Relaxed structures: Ir(111) on BeO(10−10) (wurtzite structure)

The metal film is strained to fit the substrate, and the learned potential PET-MAD placed it. DFT then relaxed the substrate's upper half and the film's two nearest planes, with the rest of the film rigid.

The substrate's slab alone (40 Be and 40 O atoms), relaxed in r2SCAN+rVV10:
80
Lattice="-5.3734 4.3624 0 -2.6867 -8.7249 0 0 0 28.2936" pbc="T T F"
O -2.688 -6.672 5.5
O -5.374 -2.309 5.5
O -2.688 -2.309 5.5
O -5.374 2.053 5.5
O -2.688 2.053 5.5
Be -5.374 -5.204 5.75
Be -2.687 -5.204 5.75
Be -5.374 -0.842 5.75
Be -2.687 -0.842 5.75
Be -5.374 3.52 5.75
Be -4.031 -7.23 6.079
Be -6.717 -2.868 6.079
Be -4.031 -2.868 6.079
Be -1.344 -2.868 6.079
Be -4.031 1.495 6.079
O -6.718 -4.514 6.15
O -4.031 -4.514 6.15
O -6.718 -0.152 6.15
O -4.031 -0.152 6.15
O -1.344 -0.152 6.15
O -4.03 -7.072 7.819
Be -6.717 -4.317 7.84
Be -4.03 -4.317 7.84
Be -1.344 -4.317 7.84
O -6.717 -2.709 7.819
O -4.03 -2.709 7.819
O -1.343 -2.709 7.819
Be -4.03 0.046 7.84
Be -1.344 0.046 7.84
O -4.03 1.653 7.819
Be -5.373 -6.539 8.544
Be -2.687 -6.539 8.544
O -5.373 -4.891 8.544
O -2.687 -4.891 8.544
Be -5.373 -2.176 8.544
Be -2.687 -2.176 8.544
O -5.373 -0.529 8.544
O -2.687 -0.529 8.544
Be -5.373 2.186 8.544
O -5.373 3.834 8.544
Be -2.689 -8.721 10.136
O -2.689 -7.074 10.136
Be -5.376 -4.358 10.136
Be -2.689 -4.358 10.136
O -5.376 -2.712 10.136
O -2.689 -2.712 10.136
Be -5.376 0.004 10.136
Be -2.689 0.004 10.136
O -5.376 1.651 10.136
O -2.689 1.651 10.136
Be -4.033 -6.5 10.828
O -6.719 -4.894 10.846
O -4.033 -4.894 10.846
Be -6.72 -2.138 10.828
Be -4.033 -2.138 10.828
Be -1.346 -2.138 10.828
O -6.719 -0.531 10.846
O -4.033 -0.531 10.846
O -1.346 -0.531 10.846
Be -4.033 2.225 10.828
O -4.034 -6.698 12.523
O -6.72 -2.336 12.523
O -4.034 -2.336 12.523
O -1.347 -2.336 12.523
O -4.034 2.026 12.523
Be -6.721 -5.054 12.6
Be -4.034 -5.054 12.6
Be -6.721 -0.692 12.6
Be -4.034 -0.692 12.6
Be -1.347 -0.692 12.6
Be -2.69 -7.39 12.917
Be -5.377 -3.027 12.917
Be -2.69 -3.027 12.917
Be -5.377 1.335 12.917
Be -2.69 1.335 12.917
O -5.377 -4.493 13.167
O -2.69 -4.493 13.167
O -5.377 -0.131 13.167
O -2.69 -0.131 13.167
O -5.377 4.232 13.167

The strained film alone (40 Ir atoms), relaxed in r2SCAN+rVV10:
40
Lattice="-5.3734 4.3624 0 -2.6867 -8.7249 0 0 0 28.2936" pbc="T T F"
Ir -3.66 -7.414 15.372
Ir -1.779 -5.669 15.372
Ir -4.197 -4.797 15.372
Ir -6.615 -3.924 15.372
Ir -2.316 -3.052 15.372
Ir -4.734 -2.179 15.372
Ir -0.436 -1.307 15.372
Ir -2.854 -0.434 15.372
Ir -5.272 0.438 15.372
Ir -3.391 2.183 15.372
Ir -2.192 -7.114 17.602
Ir -4.61 -6.242 17.602
Ir -2.73 -4.497 17.602
Ir -5.148 -3.624 17.602
Ir -0.849 -2.752 17.602
Ir -3.267 -1.879 17.602
Ir -5.685 -1.007 17.602
Ir -1.386 -0.134 17.602
Ir -3.804 0.738 17.602
Ir -4.342 3.356 17.602
Ir -3.158 -5.952 19.845
Ir -5.576 -5.08 19.845
Ir -7.994 -4.207 19.845
Ir -3.695 -3.335 19.845
Ir -6.113 -2.462 19.845
Ir -1.814 -1.59 19.845
Ir -4.232 -0.717 19.845
Ir -6.65 0.155 19.845
Ir -2.352 1.028 19.845
Ir -4.77 1.9 19.845
Ir -3.605 -7.407 22.058
Ir -4.143 -4.789 22.058
Ir -6.561 -3.917 22.058
Ir -2.262 -3.044 22.058
Ir -4.68 -2.172 22.058
Ir -7.098 -1.299 22.058
Ir -2.799 -0.427 22.058
Ir -5.217 0.446 22.058
Ir -3.337 2.191 22.058
Ir -5.755 3.063 22.058
